Relaxed point defects in Sr2FeCaSi4O12 (C2)

Each is one defect in a periodic cell, named by the atoms that it adds and removes. Nearby atoms may have rearranged, and its site needn't be the most stable one. Unless it was free, the lattice is the bulk crystal's, which may come from another functional.

One interstitial He atom (CaFeHeO12Si4Sr2, net moment 4 μB), relaxed in r2SCAN with the lattice free:
21
Lattice="-1.2944 -0.0432 5.1108 -5.0497 -4.9183 -0.0301 4.9719 -4.8374 0.0911" pbc="T T T"
Sr 0.083 -6.778 0.114
Fe -0.014 -1.029 0.08
Si 2.034 -4.103 0.26
O -1.675 -2.475 0.337
O 3.612 -3.948 0.482
O -1.783 -4.921 1.26
O 1.32 -4.879 1.556
O -4.277 -5.741 1.958
Si -2.733 -5.649 2.435
O 0.827 -7.267 2.465
Ca -0.779 -8.89 2.65
Sr -0.504 -3.012 2.557
O -2.12 -7.056 2.853
Si 1.485 -5.893 2.892
O 3.032 -5.857 3.338
O -2.545 -4.632 3.767
O 0.517 -5.14 4.03
He -3.539 -6.545 4.733
O -5.012 -4.186 4.72
Si -3.446 -3.985 5.025
O -0.21 -2.9 5.071
